Relaxed surfaces of NbO (Pm-3m)

Miller indices refer to the conventional cell with roughly a = 4.2 Å. A slab's termination, or an adsorbate's site, needn't be the most stable one. Unless it was free, the lattice is the bulk crystal's, which may come from another functional.

A (100) slab with CO added as an adsorbate (1 C, 12 Nb and 13 O atoms), relaxed in RPBE with the first 12 atoms held:
26
Lattice="4.2578 4.2578 0 -4.2578 4.2578 0 0 0 21.1666" pbc="T T F"
O 0 2.129 6.223
O -2.129 4.258 6.223
O 2.129 4.258 6.223
O 0 6.387 6.223
Nb -2.129 2.129 6.327
Nb 2.129 2.129 6.327
O 0 0 8.269
Nb 0 2.129 8.269
Nb -2.129 4.258 8.269
O 0 4.258 8.269
Nb 2.129 4.258 8.269
Nb 0 6.387 8.269
Nb -2.128 2.13 10.534
O 0.016 2.126 10.467
Nb 2.152 2.152 10.495
O -2.132 4.274 10.467
O 2.111 4.263 10.473
O 0.006 6.369 10.473
Nb -0.103 2.133 12.543
Nb -2.125 4.155 12.543
O -0.014 4.244 12.484
Nb 2.155 4.356 12.576
Nb 0.098 6.413 12.576
O 0.007 0.007 12.892
C -2.051 2.207 13.576
O 1.369 5.627 14.266

A (100) slab with CO added as an adsorbate (1 C, 12 Nb and 13 O atoms), relaxed in RPBE with the first 12 atoms held:
26
Lattice="4.2578 4.2578 0 -4.2578 4.2578 0 0 0 21.1666" pbc="T T F"
O 0 2.129 6.223
O -2.129 4.258 6.223
O 2.129 4.258 6.223
O 0 6.387 6.223
Nb -2.129 2.129 6.327
Nb 2.129 2.129 6.327
O 0 0 8.269
Nb 0 2.129 8.269
Nb -2.129 4.258 8.269
O 0 4.258 8.269
Nb 2.129 4.258 8.269
Nb 0 6.387 8.269
Nb 2.129 2.129 10.444
O 0.008 2.129 10.472
O 2.129 4.249 10.472
O -2.129 4.266 10.472
O -0.008 6.387 10.472
Nb -2.129 2.129 10.553
Nb -0.106 2.129 12.534
Nb -2.129 4.152 12.534
Nb 2.129 4.364 12.534
Nb 0.106 6.387 12.534
O 0 0 12.84
O 0 4.258 12.84
C -2.129 2.129 13.603
O -2.129 2.129 14.877

A (100) slab (12 Nb and 12 O atoms), relaxed in RPBE with the first 12 atoms held:
24
Lattice="4.2578 4.2578 0 -4.2578 4.2578 0 0 0 21.1666" pbc="T T F"
O 0 2.129 6.223
O -2.129 4.258 6.223
O 2.129 4.258 6.223
O 0 6.387 6.223
Nb -2.129 2.129 6.327
Nb 2.129 2.129 6.327
O 0 0 8.269
Nb 0 2.129 8.269
Nb -2.129 4.258 8.269
O 0 4.258 8.269
Nb 2.129 4.258 8.269
Nb 0 6.387 8.269
O 0 2.127 10.474
O -2.13 4.258 10.474
O 2.128 4.257 10.475
O -0.001 6.386 10.475
Nb 2.129 2.129 10.592
Nb 2.128 6.386 10.592
Nb -0.002 2.128 12.524
Nb -2.13 4.256 12.524
Nb 2.129 4.257 12.527
Nb 0 6.386 12.527
O 0 4.257 12.986
O 4.257 4.257 12.984
